Relaxed structures from a DFT study of these cases:
- (dimethylamino)dimethyl(octyl)silane adsorbed on amorphous Si3N4 with 4.3 NH2 and 4.3 NH per nm²
- the reaction N-H* + SiMe2(nOct)(NMe2) → N-SiMe2(nOct)* + HNMe2 (SiMe2(nOct)(NMe2) = (dimethylamino)dimethyl(octyl)silane) on amorphous Si3N4 with 4.3 NH2 and 4.3 NH per nm²

They can include metastable forms and reference structures, such as a clean host or a free molecule. Learned potentials proposed many of the starting structures, and made any amorphous part.

A slab (C12H85N93Si63), relaxed in r2SCAN+rVV10 with the first 78 atoms held:
253
Lattice="14.8504 0 0 -0.2059 15.6823 0 0 0 32.5" pbc="T T F"
H 13.02 4.703 6
H 5.492 12.544 6
H 11.577 2.737 6.169
H 2.224 5.796 6.18
H 4.048 10.578 6.169
H 9.546 13.637 6.18
H 4.895 0.087 6.398
H 6.408 2.757 6.418
H 12.217 7.928 6.398
H 13.73 10.598 6.418
H 0.223 4.558 6.589
H 7.545 12.399 6.589
H 4.157 3.87 6.727
H 11.479 11.711 6.727
H 0.017 7.137 6.786
H 7.34 14.978 6.786
Si 12.192 3.86 6.898
Si 4.664 11.701 6.898
H 9.923 7.277 7.009
H 2.395 15.118 7.009
H 13.265 0.943 7.178
H 5.736 8.784 7.178
N 12.342 7.451 7.282
N 4.814 15.292 7.282
H 1.965 1.413 7.474
N 8.97 2.868 7.483
N 0.587 4.529 7.536
Si 2.178 5.07 7.478
H 9.287 9.254 7.474
N 1.441 10.709 7.483
N 7.909 12.37 7.536
Si 9.501 12.911 7.478
N 3.631 4.099 7.553
H 8.647 6.42 7.608
H 5.314 6.986 7.606
N 10.953 11.94 7.553
H 1.118 14.262 7.608
H 12.636 14.827 7.606
Si 7.124 2.7 7.714
N 10.98 4.927 7.706
Si 14.446 10.541 7.714
N 3.452 12.768 7.706
N 5.484 6.014 7.828
N 12.807 13.855 7.828
Si 10.975 6.671 7.867
Si 13.918 7.426 7.882
Si 3.447 14.512 7.867
Si 6.389 15.267 7.882
N 8.33 5.551 8.019
N 0.802 13.392 8.019
N 13.073 3.293 8.276
N 5.545 11.134 8.276
N 2.119 1.667 8.433
Si 9.514 4.366 8.401
N 9.441 9.508 8.433
Si 1.986 12.207 8.401
N 6.909 1.189 8.522
Si 13.011 1.568 8.501
N 14.232 9.03 8.522
Si 5.483 9.41 8.501
Si 4.238 5.205 8.708
Si 11.56 13.046 8.708
Si 14.318 4.451 8.774
Si 6.811 5.541 8.783
N 2.79 6.118 8.84
Si 6.79 12.292 8.774
Si 14.133 13.382 8.783
N 10.112 13.959 8.84
Si 9.845 1.893 8.914
N 6.641 3.792 8.904
Si 2.317 9.734 8.914
N 13.964 11.633 8.904
N 11.346 1.037 8.985
N 3.818 8.878 8.985
N 14.023 6.166 9.137
N 6.495 14.007 9.137
N 10.729 7.092 9.543
N 3.201 14.934 9.543
Si 3.141 1.027 9.626
N 14.39 1.174 9.557
Si 0.965 2.198 9.615
Si 10.462 8.868 9.629
N 6.86 9.012 9.56
Si 8.286 10.036 9.616
N 9.853 3.392 9.785
Si 2.902 7.546 9.838
N 2.329 11.232 9.788
Si 10.224 15.385 9.837
N 9.028 0.711 9.894
N 1.5 8.552 9.893
N 4.627 1.682 9.992
Si 5.541 3.097 10.038
N 0.446 3.792 10.001
N 11.947 9.525 9.997
Si 12.863 10.938 10.039
N 7.77 11.633 9.998
Si 7.381 1.084 10.217
Si 14.703 8.926 10.219
N 4.679 4.537 10.344
N 6.42 6.391 10.312
N 12 12.379 10.342
N 13.735 14.24 10.307
N 2.155 1.872 10.804
Si 13.804 6.342 10.826
N 9.472 9.71 10.808
Si 6.274 14.183 10.823
Si 14.516 0.038 10.89
Si 6.989 7.876 10.895
N 6.78 2.479 11.103
Si 11.029 6.262 11.105
N 14.099 10.321 11.107
Si 3.5 14.103 11.101
N 13.68 7.951 11.25
N 6.36 0.11 11.254
N 12.516 5.325 11.288
N 4.984 13.166 11.273
Si 10.182 3.413 11.442
Si 2.654 11.257 11.45
Si 5.727 5.373 11.507
N 3.522 7.369 11.455
Si 13.042 13.222 11.502
N 10.84 15.204 11.456
Si 4.933 1.019 11.613
Si 0.703 4.345 11.625
N 0.401 5.979 11.593
N 8.429 7.312 11.616
Si 12.257 8.86 11.618
Si 8.027 12.181 11.622
N 7.719 13.817 11.594
N 0.905 15.158 11.602
N 11.709 2.646 11.793
N 9.963 5.091 11.76
N 4.18 10.501 11.824
N 2.432 12.938 11.76
N 11.078 7.677 12.137
N 3.552 15.518 12.14
N 2.309 4.332 12.244
N 9.631 12.169 12.243
N 13.69 0.748 12.259
Si 11.937 0.941 12.262
Si 2.693 2.668 12.257
N 6.163 8.589 12.263
Si 4.413 8.789 12.27
Si 10.015 10.503 12.266
N 14.493 12.613 12.343
Si 12.726 3.958 12.388
N 7.174 4.761 12.36
Si 8.529 5.787 12.422
Si 5.207 11.819 12.397
Si 0.995 13.635 12.411
N 9.086 2.658 12.519
Si 7.45 3.08 12.54
Si 3.109 5.925 12.538
H 0.546 6.464 12.474
N 1.549 10.498 12.516
Si -0.085 10.934 12.54
Si 10.426 13.761 12.545
H 7.851 14.306 12.472
N 4.336 2.333 12.585
N 14.395 3.472 12.591
N 11.658 10.169 12.596
N 6.871 11.307 12.584
Si 2.145 0.123 12.831
Si 9.471 7.96 12.84
N 4.76 5.657 12.896
N 12.079 13.501 12.896
Si 14.692 1.88 13.222
H 9.493 2.045 13.217
Si 7.168 9.722 13.226
H 1.958 9.918 13.241
N 1.616 1.705 13.305
N 8.942 9.543 13.316
H 4.838 2.678 13.397
H 12.155 10.509 13.414
H 5.095 5.182 13.723
H 12.415 13.019 13.718
N 2.133 6.499 13.818
N 9.47 14.312 13.849
N 11.328 0.929 13.893
N 9.011 6.638 13.879
N 3.818 8.772 13.909
N 1.466 14.49 13.87
N 6.731 2.564 14.031
N 12.233 4.427 13.978
N 14.05 10.47 14.048
N 4.764 12.386 13.961
H 11.247 4.606 14.113
H 3.835 12.763 14.082
H 2.253 7.431 14.184
H 9.471 15.263 14.179
H 6.764 1.582 14.276
H 14.102 9.5 14.329
H 11.564 0.089 14.41
H 11.733 1.707 14.405
H 4.106 7.95 14.429
H 4.198 9.571 14.406
H 8.906 13.672 14.382
H 1.726 5.845 14.466
H 9.615 6.258 14.594
H 14.377 7.366 14.572
H 2.034 14.111 14.614
H 12.592 3.832 14.716
H 5.041 11.817 14.749
H 5.668 15.173 14.694
N 14.055 1.807 14.831
H 7.012 3.108 14.836
H 12.95 6.402 14.837
N 6.532 9.653 14.837
H 14.341 11.047 14.827
H 12.832 8.149 14.99
H 4.041 1.29 15.055
H 13.916 0.86 15.164
C 13.479 7.292 15.194
H 6.391 8.704 15.164
H 2.246 3.065 15.405
H 14.657 2.277 15.497
H 0.994 8.672 15.548
H 7.147 10.109 15.5
H 0.417 4.708 15.662
C 5.797 15.162 15.781
H 6.144 14.161 16.041
H 6.791 0.189 16.056
C 4.201 1.226 16.137
H 3.724 14.775 16.216
H 4.994 1.951 16.364
C 2.482 3.057 16.475
C 4.491 15.511 16.486
H 2.121 0.943 16.612
H 3.319 3.755 16.613
C 1.299 8.699 16.594
C 0.704 4.865 16.712
H 1.504 5.618 16.703
H 2.196 8.066 16.7
H 1.608 9.729 16.818
C 2.926 1.648 16.856
Si 13.83 7.152 17.018
H 0.494 2.798 17.29
C 1.281 3.564 17.266
H 13.496 4.715 17.361
C 14.346 5.399 17.483
N 0.218 8.292 17.464
H 4.622 15.43 17.571
H 11.464 6.882 17.655
H 11.949 8.573 17.796
H 3.077 1.586 17.942
C 12.271 7.545 17.977
H 1.564 3.714 18.315
H 14.573 5.397 18.558
C 0.601 8.378 18.86
H 12.386 7.411 19.054
H 1.468 7.739 19.097
H 0.873 9.407 19.126
H 14.628 8.077 19.508

A slab (C12H85N93Si63), relaxed in r2SCAN+rVV10 with the first 78 atoms held:
253
Lattice="14.8504 0 0 -0.2059 15.6823 0 0 0 32.5" pbc="T T F"
H 13.02 4.703 6
H 5.492 12.544 6
H 11.577 2.737 6.169
H 2.224 5.796 6.18
H 4.048 10.578 6.169
H 9.546 13.637 6.18
H 4.895 0.087 6.398
H 6.408 2.757 6.418
H 12.217 7.928 6.398
H 13.73 10.598 6.418
H 0.223 4.558 6.589
H 7.545 12.399 6.589
H 4.157 3.87 6.727
H 11.479 11.711 6.727
H 0.017 7.137 6.786
H 7.34 14.978 6.786
Si 12.192 3.86 6.898
Si 4.664 11.701 6.898
H 9.923 7.277 7.009
H 2.395 15.118 7.009
H 13.265 0.943 7.178
H 5.736 8.784 7.178
N 12.342 7.451 7.282
N 4.814 15.292 7.282
H 1.965 1.413 7.474
N 8.97 2.868 7.483
N 0.587 4.529 7.536
Si 2.178 5.07 7.478
H 9.287 9.254 7.474
N 1.441 10.709 7.483
N 7.909 12.37 7.536
Si 9.501 12.911 7.478
N 3.631 4.099 7.553
H 8.647 6.42 7.608
H 5.314 6.986 7.606
N 10.953 11.94 7.553
H 1.118 14.262 7.608
H 12.636 14.827 7.606
Si 7.124 2.7 7.714
N 10.98 4.927 7.706
Si 14.446 10.541 7.714
N 3.452 12.768 7.706
N 5.484 6.014 7.828
N 12.807 13.855 7.828
Si 10.975 6.671 7.867
Si 13.918 7.426 7.882
Si 3.447 14.512 7.867
Si 6.389 15.267 7.882
N 8.33 5.551 8.019
N 0.802 13.392 8.019
N 13.073 3.293 8.276
N 5.545 11.134 8.276
N 2.119 1.667 8.433
Si 9.514 4.366 8.401
N 9.441 9.508 8.433
Si 1.986 12.207 8.401
N 6.909 1.189 8.522
Si 13.011 1.568 8.501
N 14.232 9.03 8.522
Si 5.483 9.41 8.501
Si 4.238 5.205 8.708
Si 11.56 13.046 8.708
Si 14.318 4.451 8.774
Si 6.811 5.541 8.783
N 2.79 6.118 8.84
Si 6.79 12.292 8.774
Si 14.133 13.382 8.783
N 10.112 13.959 8.84
Si 9.845 1.893 8.914
N 6.641 3.792 8.904
Si 2.317 9.734 8.914
N 13.964 11.633 8.904
N 11.346 1.037 8.985
N 3.818 8.878 8.985
N 14.023 6.166 9.137
N 6.495 14.007 9.137
N 10.729 7.092 9.543
N 3.201 14.934 9.543
Si 3.14 1.027 9.627
N 14.39 1.176 9.557
Si 0.965 2.198 9.614
Si 10.461 8.867 9.629
N 6.859 9.009 9.56
Si 8.285 10.034 9.616
N 9.857 3.391 9.787
Si 2.901 7.546 9.837
N 2.325 11.231 9.791
Si 10.225 15.386 9.837
N 9.029 0.709 9.892
N 1.499 8.553 9.895
N 4.625 1.683 9.998
Si 5.545 3.095 10.04
N 0.447 3.793 9.999
N 11.945 9.528 9.991
Si 12.859 10.94 10.038
N 7.771 11.632 9.996
Si 7.383 1.085 10.216
Si 14.701 8.927 10.222
N 4.681 4.535 10.344
N 6.426 6.382 10.316
N 12 12.381 10.341
N 13.732 14.245 10.304
N 2.152 1.87 10.804
Si 13.801 6.341 10.823
N 9.47 9.706 10.81
Si 6.272 14.185 10.823
Si 14.516 0.041 10.89
Si 6.985 7.872 10.896
N 6.794 2.485 11.094
Si 11.027 6.264 11.103
N 14.077 10.315 11.123
Si 3.498 14.1 11.1
N 13.677 7.948 11.246
N 6.359 0.112 11.254
N 12.513 5.326 11.281
N 4.982 13.165 11.268
Si 10.185 3.415 11.447
Si 5.734 5.364 11.51
N 3.523 7.365 11.452
Si 2.641 11.254 11.457
Si 13.043 13.226 11.499
N 10.842 15.208 11.457
Si 4.928 1.013 11.614
Si 0.705 4.345 11.622
N 0.398 5.98 11.592
N 8.424 7.308 11.62
Si 12.261 8.871 11.614
Si 8.026 12.181 11.619
N 7.718 13.817 11.591
N 0.905 15.162 11.601
N 11.712 2.655 11.811
N 9.961 5.094 11.761
N 4.169 10.502 11.84
N 2.43 12.936 11.762
N 11.078 7.682 12.132
N 3.549 15.513 12.141
N 2.313 4.329 12.229
N 9.63 12.17 12.242
N 13.693 0.751 12.263
Si 11.941 0.946 12.267
Si 2.695 2.665 12.256
N 6.157 8.588 12.26
Si 4.408 8.786 12.27
Si 10.009 10.503 12.268
N 14.495 12.616 12.328
Si 12.73 3.972 12.397
N 7.173 4.75 12.384
Si 8.527 5.784 12.429
Si 5.204 11.824 12.398
Si 0.994 13.637 12.408
N 9.091 2.656 12.522
Si 7.45 3.064 12.545
Si 3.12 5.914 12.524
H 0.545 6.477 12.464
N 1.532 10.493 12.522
Si 10.427 13.762 12.542
H 7.853 14.303 12.471
N 4.342 2.339 12.581
N 14.399 3.474 12.591
N 11.646 10.159 12.607
Si -0.101 10.936 12.558
N 6.867 11.305 12.576
Si 2.143 0.125 12.834
Si 9.468 7.963 12.834
N 4.767 5.658 12.894
N 12.08 13.499 12.894
Si 14.697 1.885 13.226
H 9.502 2.052 13.225
Si 7.161 9.723 13.22
H 1.94 9.911 13.245
N 1.623 1.71 13.313
N 8.933 9.544 13.316
H 12.171 10.567 13.375
H 4.797 2.588 13.452
H 5.086 5.159 13.713
H 12.413 13.01 13.713
N 2.164 6.451 13.829
N 9.466 14.316 13.842
N 11.335 0.927 13.901
N 9.017 6.644 13.88
N 3.811 8.744 13.907
N 1.46 14.49 13.869
N 6.744 2.479 14.023
N 12.261 4.502 13.97
N 4.783 12.414 13.96
H 11.301 4.79 14.096
H 13.534 7.251 14.067
N 14.015 10.562 14.074
H 3.862 12.811 14.078
H 6.833 1.486 14.206
H 2.233 7.38 14.213
H 9.5 15.261 14.19
H 11.589 0.091 14.415
H 11.73 1.712 14.411
H 1.643 5.789 14.378
H 4.104 7.911 14.409
H 4.198 9.533 14.418
H 8.936 13.668 14.4
H 13.924 9.652 14.52
H 9.627 6.266 14.59
H 2.026 14.109 14.613
H 12.568 3.918 14.737
H 5.038 11.832 14.747
N 14.06 1.808 14.836
N 6.513 9.654 14.827
H 14.208 11.253 14.787
H 7.034 2.984 14.85
H 0.211 7.584 14.893
H 11.539 8.127 14.909
C 14.038 7.245 15.04
H 6.353 8.705 15.143
H 13.91 0.859 15.156
H 8.844 4.269 15.383
H 14.051 6.193 15.364
H 14.673 2.26 15.506
H 7.12 10.102 15.504
H 6.496 5.315 15.563
C 11.909 7.942 15.923
H 4.037 6.019 15.954
N 13.352 8.138 15.961
H 11.615 6.917 16.202
H 1.331 9.177 16.405
C 8.918 4.335 16.473
H 1.652 6.697 16.463
H 8.435 6.43 16.626
H 3.669 8.337 16.628
H 11.405 8.637 16.596
H 9.974 4.463 16.723
C 6.59 5.342 16.657
H 6.06 7.42 16.738
H 8.6 3.372 16.884
H 6.205 4.384 17.032
C 8.066 5.475 17.016
C 4.238 6.296 16.997
C 5.738 6.481 17.205
C 1.913 7.308 17.333
C 3.424 7.541 17.341
C 1.1 8.608 17.317
H 13.721 10.938 17.444
Si 14.083 8.482 17.506
H 3.893 5.449 17.604
H 8.169 5.521 18.106
H 1.441 9.247 18.144
C 13.421 10.124 18.109
H 1.642 6.707 18.207
H 12.331 10.136 18.173
H 5.939 6.602 18.276
H 3.724 7.92 18.326
H 13.959 6.164 18.415
C 13.662 7.156 18.764
H 12.587 7.129 18.959
H 13.808 10.35 19.106
H 14.164 7.334 19.719

A slab (C12H85N93Si63), relaxed in r2SCAN+rVV10 with the first 78 atoms held:
253
Lattice="14.8504 0 0 -0.2059 15.6823 0 0 0 32.5" pbc="T T F"
H 13.02 4.703 6
H 5.492 12.544 6
H 11.577 2.737 6.169
H 2.224 5.796 6.18
H 4.048 10.578 6.169
H 9.546 13.637 6.18
H 4.895 0.087 6.398
H 6.408 2.757 6.418
H 12.217 7.928 6.398
H 13.73 10.598 6.418
H 0.223 4.558 6.589
H 7.545 12.399 6.589
H 4.157 3.87 6.727
H 11.479 11.711 6.727
H 0.017 7.137 6.786
H 7.34 14.978 6.786
Si 12.192 3.86 6.898
Si 4.664 11.701 6.898
H 9.923 7.277 7.009
H 2.395 15.118 7.009
H 13.265 0.943 7.178
H 5.736 8.784 7.178
N 12.342 7.451 7.282
N 4.814 15.292 7.282
H 1.965 1.413 7.474
N 8.97 2.868 7.483
N 0.587 4.529 7.536
Si 2.178 5.07 7.478
H 9.287 9.254 7.474
N 1.441 10.709 7.483
N 7.909 12.37 7.536
Si 9.501 12.911 7.478
N 3.631 4.099 7.553
H 8.647 6.42 7.608
H 5.314 6.986 7.606
N 10.953 11.94 7.553
H 1.118 14.262 7.608
H 12.636 14.827 7.606
Si 7.124 2.7 7.714
N 10.98 4.927 7.706
Si 14.446 10.541 7.714
N 3.452 12.768 7.706
N 5.484 6.014 7.828
N 12.807 13.855 7.828
Si 10.975 6.671 7.867
Si 13.918 7.426 7.882
Si 3.447 14.512 7.867
Si 6.389 15.267 7.882
N 8.33 5.551 8.019
N 0.802 13.392 8.019
N 13.073 3.293 8.276
N 5.545 11.134 8.276
N 2.119 1.667 8.433
Si 9.514 4.366 8.401
N 9.441 9.508 8.433
Si 1.986 12.207 8.401
N 6.909 1.189 8.522
Si 13.011 1.568 8.501
N 14.232 9.03 8.522
Si 5.483 9.41 8.501
Si 4.238 5.205 8.708
Si 11.56 13.046 8.708
Si 14.318 4.451 8.774
Si 6.811 5.541 8.783
N 2.79 6.118 8.84
Si 6.79 12.292 8.774
Si 14.133 13.382 8.783
N 10.112 13.959 8.84
Si 9.845 1.893 8.914
N 6.641 3.792 8.904
Si 2.317 9.734 8.914
N 13.964 11.633 8.904
N 11.346 1.037 8.985
N 3.818 8.878 8.985
N 14.023 6.166 9.137
N 6.495 14.007 9.137
N 10.729 7.092 9.543
N 3.201 14.934 9.543
Si 3.14 1.028 9.629
N 14.389 1.171 9.557
Si 0.964 2.196 9.616
Si 10.462 8.868 9.628
N 6.86 9.008 9.56
Si 8.285 10.034 9.616
N 9.856 3.391 9.786
Si 2.904 7.546 9.837
N 2.33 11.232 9.788
Si 10.222 15.385 9.836
N 9.028 0.71 9.892
N 1.5 8.55 9.892
N 4.625 1.685 10.001
Si 5.544 3.097 10.041
N 0.446 3.791 9.999
N 11.946 9.524 9.999
Si 12.865 10.937 10.04
N 7.77 11.631 9.996
Si 7.382 1.087 10.218
Si 14.705 8.926 10.218
N 4.678 4.536 10.344
N 6.424 6.384 10.317
N 12 12.377 10.342
N 13.737 14.234 10.31
N 2.151 1.872 10.807
Si 13.801 6.343 10.824
N 9.471 9.706 10.808
Si 6.272 14.186 10.823
Si 14.514 0.035 10.891
Si 6.987 7.873 10.897
N 6.79 2.486 11.1
Si 11.022 6.259 11.101
N 14.105 10.322 11.102
Si 3.497 14.102 11.101
N 6.359 0.113 11.255
N 12.51 5.325 11.274
N 13.681 7.951 11.253
N 4.982 13.168 11.27
Si 10.178 3.41 11.445
Si 2.655 11.259 11.449
Si 5.722 5.37 11.512
N 3.527 7.372 11.453
Si 13.042 13.217 11.505
N 10.838 15.203 11.454
Si 4.928 1.015 11.618
Si 0.702 4.341 11.624
N 0.394 5.974 11.59
N 8.427 7.31 11.623
Si 12.254 8.857 11.617
Si 8.027 12.18 11.619
N 7.717 13.816 11.591
N 0.901 15.156 11.608
N 11.707 2.645 11.802
N 9.954 5.091 11.758
N 4.183 10.508 11.825
N 2.428 12.937 11.759
N 11.08 7.671 12.142
N 3.547 15.515 12.142
N 2.305 4.332 12.249
N 9.631 12.168 12.237
N 13.687 0.744 12.259
Si 11.935 0.937 12.263
Si 2.69 2.666 12.265
N 6.162 8.589 12.263
Si 4.413 8.794 12.269
Si 10.015 10.503 12.263
Si 12.727 3.962 12.375
N 7.165 4.757 12.383
Si 8.522 5.784 12.429
Si 5.211 11.825 12.397
N 14.489 12.606 12.356
Si 0.992 13.631 12.416
N 9.084 2.647 12.517
Si 7.446 3.072 12.549
Si 3.105 5.928 12.535
H 0.554 6.466 12.465
N 1.552 10.493 12.514
Si -0.083 10.926 12.541
Si 10.425 13.759 12.54
H 7.85 14.302 12.471
N 4.338 2.338 12.587
N 14.392 3.466 12.585
N 11.661 10.172 12.589
N 6.873 11.305 12.582
Si 2.142 0.122 12.837
Si 9.471 7.96 12.842
N 4.753 5.658 12.898
N 12.077 13.501 12.896
Si 14.689 1.878 13.224
H 9.501 2.065 13.235
Si 7.169 9.72 13.224
H 1.966 9.92 13.24
N 1.614 1.705 13.314
N 8.945 9.544 13.318
H 12.137 10.464 13.437
H 4.797 2.595 13.455
H 5.068 5.146 13.711
H 12.41 13.017 13.717
N 2.139 6.527 13.803
N 9.466 14.304 13.845
N 11.324 0.915 13.894
N 12.23 4.495 13.942
N 9.011 6.64 13.884
N 3.81 8.791 13.902
N 1.462 14.486 13.873
N 6.747 2.527 14.045
H 11.285 4.852 14.002
N 14.059 10.431 14.047
N 4.788 12.407 13.961
H 2.212 7.486 14.105
H 3.867 12.801 14.088
H 9.474 15.252 14.186
H 6.871 1.552 14.29
H 14.544 7.436 14.31
H 14.175 9.466 14.329
H 11.556 0.064 14.396
H 11.747 1.676 14.418
H 4.064 7.966 14.435
H 4.195 9.587 14.4
H 8.92 13.655 14.387
H 1.659 5.928 14.454
H 9.602 6.265 14.613
H 2.025 14.109 14.621
H 12.396 3.822 14.681
N 14.03 1.797 14.825
H 6.996 3.098 14.844
N 6.531 9.635 14.833
H 14.323 11.024 14.824
H 5.068 11.844 14.752
H 13.55 6.141 14.958
H 13.879 0.847 15.141
H 6.346 8.684 15.13
C 14.025 7.09 15.218
H 6.299 5.8 15.314
H 1.105 4.037 15.37
H 13.221 7.813 15.437
H 14.617 2.258 15.51
H 7.155 10.053 15.513
H 1.341 8.58 15.788
H 8.52 4.912 16.008
H 3.962 6.338 15.964
N 0.091 6.962 16.332
H 13.28 4.128 16.411
C 1.414 4.259 16.397
H 10.909 4.426 16.407
H 2.443 4.625 16.352
C 6.015 5.718 16.37
H 5.778 4.662 16.553
H 5.006 7.634 16.562
C 0.762 8.202 16.645
C 4.781 6.567 16.651
H 1.436 3.308 16.94
H 7.538 7.129 16.891
H 0.041 8.99 16.918
H 9.911 6.685 17.032
C 8.399 5.171 17.068
H 12.276 6.422 17.074
Si 0.265 5.493 17.229
C 7.221 6.127 17.207
C 13.449 4.635 17.367
C 10.903 4.825 17.429
H 1.453 8.081 17.479
H 8.178 4.231 17.589
C 9.708 5.757 17.583
C 12.24 5.516 17.686
H 4.418 6.404 17.669
H 13.54 3.826 18.103
H 10.793 3.957 18.089
H 6.936 6.211 18.263
H 9.594 6.051 18.633
H 12.285 5.857 18.727
C 0.962 5.901 18.916
H 1.979 6.296 18.865
H 0.345 6.628 19.449
H 1.002 4.99 19.52

A slab (C10H78N92Si63), relaxed in r2SCAN+rVV10 with the first 78 atoms held:
243
Lattice="14.8504 0 0 -0.2059 15.6823 0 0 0 32.5" pbc="T T F"
H 13.02 4.703 6
H 5.492 12.544 6
H 11.577 2.737 6.169
H 2.224 5.796 6.18
H 4.048 10.578 6.169
H 9.546 13.637 6.18
H 4.895 0.087 6.398
H 6.408 2.757 6.418
H 12.217 7.928 6.398
H 13.73 10.598 6.418
H 0.223 4.558 6.589
H 7.545 12.399 6.589
H 4.157 3.87 6.727
H 11.479 11.711 6.727
H 0.017 7.137 6.786
H 7.34 14.978 6.786
Si 12.192 3.86 6.898
Si 4.664 11.701 6.898
H 9.923 7.277 7.009
H 2.395 15.118 7.009
H 13.265 0.943 7.178
H 5.736 8.784 7.178
N 12.342 7.451 7.282
N 4.814 15.292 7.282
H 1.965 1.413 7.474
N 8.97 2.868 7.483
N 0.587 4.529 7.536
Si 2.178 5.07 7.478
H 9.287 9.254 7.474
N 1.441 10.709 7.483
N 7.909 12.37 7.536
Si 9.501 12.911 7.478
N 3.631 4.099 7.553
H 8.647 6.42 7.608
H 5.314 6.986 7.606
N 10.953 11.94 7.553
H 1.118 14.262 7.608
H 12.636 14.827 7.606
Si 7.124 2.7 7.714
N 10.98 4.927 7.706
Si 14.446 10.541 7.714
N 3.452 12.768 7.706
N 5.484 6.014 7.828
N 12.807 13.855 7.828
Si 10.975 6.671 7.867
Si 13.918 7.426 7.882
Si 3.447 14.512 7.867
Si 6.389 15.267 7.882
N 8.33 5.551 8.019
N 0.802 13.392 8.019
N 13.073 3.293 8.276
N 5.545 11.134 8.276
N 2.119 1.667 8.433
Si 9.514 4.366 8.401
N 9.441 9.508 8.433
Si 1.986 12.207 8.401
N 6.909 1.189 8.522
Si 13.011 1.568 8.501
N 14.232 9.03 8.522
Si 5.483 9.41 8.501
Si 4.238 5.205 8.708
Si 11.56 13.046 8.708
Si 14.318 4.451 8.774
Si 6.811 5.541 8.783
N 2.79 6.118 8.84
Si 6.79 12.292 8.774
Si 14.133 13.382 8.783
N 10.112 13.959 8.84
Si 9.845 1.893 8.914
N 6.641 3.792 8.904
Si 2.317 9.734 8.914
N 13.964 11.633 8.904
N 11.346 1.037 8.985
N 3.818 8.878 8.985
N 14.023 6.166 9.137
N 6.495 14.007 9.137
N 10.729 7.092 9.543
N 3.201 14.934 9.543
Si 3.139 1.026 9.628
N 14.387 1.159 9.56
Si 0.96 2.188 9.616
Si 10.46 8.868 9.626
N 6.86 9.008 9.56
Si 8.283 10.035 9.615
N 9.862 3.392 9.788
Si 2.903 7.545 9.837
N 2.334 11.232 9.787
Si 10.226 15.388 9.835
N 9.028 0.709 9.89
N 1.501 8.55 9.892
N 4.621 1.685 10.001
Si 5.544 3.095 10.041
N 0.446 3.787 9.996
N 11.946 9.525 9.991
Si 12.869 10.937 10.039
N 7.769 11.631 9.998
Si 7.382 1.084 10.216
Si 14.706 8.927 10.214
N 4.68 4.535 10.344
N 6.423 6.385 10.318
N 11.999 12.372 10.347
N 13.75 14.211 10.326
N 2.145 1.861 10.808
Si 13.799 6.344 10.823
N 9.471 9.71 10.806
Si 6.264 14.185 10.823
Si 14.516 0.023 10.9
Si 6.988 7.873 10.897
N 6.795 2.485 11.092
Si 11.022 6.26 11.102
N 14.121 10.326 11.087
Si 3.486 14.1 11.102
N 6.354 0.113 11.253
N 12.508 5.327 11.27
N 13.68 7.955 11.254
N 4.974 13.165 11.269
N 10.85 15.216 11.45
Si 10.186 3.418 11.45
Si 5.723 5.368 11.512
N 3.52 7.368 11.457
Si 2.656 11.257 11.45
Si 13.046 13.195 11.523
Si 4.923 1.01 11.616
Si 0.706 4.34 11.617
N 0.394 5.975 11.589
N 8.429 7.311 11.617
Si 12.246 8.854 11.602
Si 8.023 12.188 11.62
N 7.709 13.818 11.587
N 0.897 15.139 11.624
N 11.714 2.667 11.831
N 9.955 5.096 11.762
N 4.185 10.496 11.818
N 2.419 12.934 11.761
N 11.077 7.675 12.142
N 3.545 15.511 12.144
N 2.31 4.328 12.235
N 9.628 12.18 12.245
N 13.695 0.748 12.264
Si 11.946 0.951 12.269
Si 2.692 2.662 12.26
N 6.166 8.589 12.267
Si 4.413 8.786 12.271
Si 10.011 10.513 12.255
Si 12.741 3.986 12.399
N 7.165 4.752 12.381
Si 8.519 5.785 12.428
Si 5.203 11.818 12.39
N 14.479 12.57 12.412
Si 0.984 13.612 12.442
N 9.088 2.653 12.517
Si 7.448 3.066 12.542
Si 3.105 5.922 12.54
H 0.535 6.46 12.469
N 1.567 10.506 12.53
Si 10.425 13.779 12.533
H 7.87 14.311 12.461
N 4.341 2.337 12.583
N 14.403 3.466 12.581
N 11.664 10.187 12.566
Si -0.082 10.876 12.558
N 6.869 11.312 12.583
Si 2.141 0.114 12.844
Si 9.466 7.963 12.84
N 4.755 5.662 12.899
N 12.073 13.506 12.903
Si 14.699 1.883 13.224
H 9.501 2.066 13.233
Si 7.166 9.729 13.224
H 1.967 9.862 13.203
N 1.622 1.702 13.316
N 8.946 9.55 13.316
H 12.104 10.429 13.444
H 4.792 2.585 13.457
H 5.085 5.176 13.721
H 12.404 13.04 13.736
N 2.136 6.469 13.837
H 13.944 9.129 13.783
N 9.427 14.385 13.78
N 11.349 0.933 13.907
N 8.998 6.646 13.88
N 3.808 8.76 13.903
N 4.748 12.39 13.949
N 1.462 14.487 13.885
N 6.75 2.489 14.028
N 12.319 4.578 13.96
N 14.119 10.115 13.974
H 3.818 12.773 14.047
H 11.398 4.974 14.078
H 9.528 15.332 14.115
H 6.843 1.498 14.219
H 2.159 7.411 14.193
H 11.613 0.099 14.421
H 11.753 1.718 14.41
H 1.61 5.816 14.394
H 4.052 7.915 14.409
H 4.222 9.531 14.419
H 8.979 13.757 14.425
H 9.559 6.271 14.631
H 4.985 11.798 14.735
H 1.988 14.125 14.666
N 14.057 1.817 14.834
H 7.055 3 14.847
H 12.58 4.004 14.75
N 6.518 9.68 14.831
H 13.919 0.869 15.165
H 6.42 8.741 15.198
H 11.553 11.227 15.157
H 9.198 11.868 15.369
H -0.163 12.825 15.442
H 14.662 2.284 15.499
H 7.094 10.203 15.482
H 1.387 11.992 15.507
H 7.006 13.054 15.488
H 4.869 14.459 15.586
Si 14.424 10.343 15.673
H 1.686 9.057 15.786
C 0.375 12.007 15.924
H 0.298 8.003 16.09
C 11.758 11.275 16.234
C 0.716 8.994 16.288
H 12.383 9.219 16.434
C 9.404 12.137 16.415
H 12.162 12.279 16.415
H 9.864 13.134 16.388
C 12.799 10.221 16.609
C 7.156 13.276 16.553
H 7.649 14.257 16.595
C 4.966 14.539 16.671
H 10.043 10.125 16.85
H 5.445 15.496 16.895
C 10.422 11.148 16.963
H 0.459 12.235 16.99
H 5.25 12.438 17.078
H 3.964 14.565 17.105
H 7.59 11.259 17.203
C 8.087 12.238 17.173
C 5.791 13.381 17.221
H 0.889 9.069 17.364
H 13.007 10.27 17.686
H 10.574 11.312 18.037
H 8.283 12.499 18.22
H 5.92 13.495 18.303
